Relaxed point defects in Na2CaAl2SiP2O12 (Cc)

Each is one defect in a periodic cell, named by the atoms that it adds and removes. Nearby atoms may have rearranged, and its site needn't be the most stable one. Unless it was free, the lattice is the bulk crystal's, which may come from another functional.

One interstitial Na atom (Al4Ca2Na5O24P4Si2, net moment 1 μB), relaxed in r2SCAN with the lattice free:
41
Lattice="-4.5858 -0.2158 6.9445 -7.3912 4.0272 -0.4263 9.8967 -16.8521 7.8441" pbc="T T T"
O -3.052 0.627 0.743
Na -1.783 -1.105 2.125
O 2.365 -4.857 2.914
P -2.837 -3.569 3.319
O -1.408 -2.985 3.427
Na -0.133 -5.076 3.614
P -4.78 0.149 3.634
O -6.041 1.076 3.69
Al -7.716 1.722 4.331
O -3.633 -3.247 4.577
O -0.69 -6.956 4.8
O -4.57 -0.589 4.944
O -0.45 -3.975 5.655
Na 4.661 -10.563 5.79
Al -4.721 -2.294 5.783
O 2.53 -10.013 6.269
P -7.678 -0.622 6.588
O -6.374 -1.465 6.706
Ca -0.099 -7.681 6.822
O -3.501 -1.677 7.011
O -5.038 -3.757 7.076
O -1.465 -5.611 7.292
Na 2.446 -12.163 7.559
P 2.293 -9.322 7.606
Si 5.04 -13.608 7.75
O 4.921 -11.969 7.813
O 0.865 -9.658 8.087
O -4.044 -5.734 8.205
Na -2.982 -3.499 8.307
Al -2.434 -6.635 8.744
O 5.606 -14.112 9.199
Al -0.113 -10.797 9.268
O -0.657 -7.219 9.406
O 1.423 -11.735 9.688
O -3.381 -7.641 9.919
O 0.036 -9.356 10.614
Si 2.497 -12.034 10.872
Ca -2.446 -9.541 10.974
O 6.301 -15.759 11.206
O 2.587 -13.649 11.163
O 1.524 -14.153 13.509
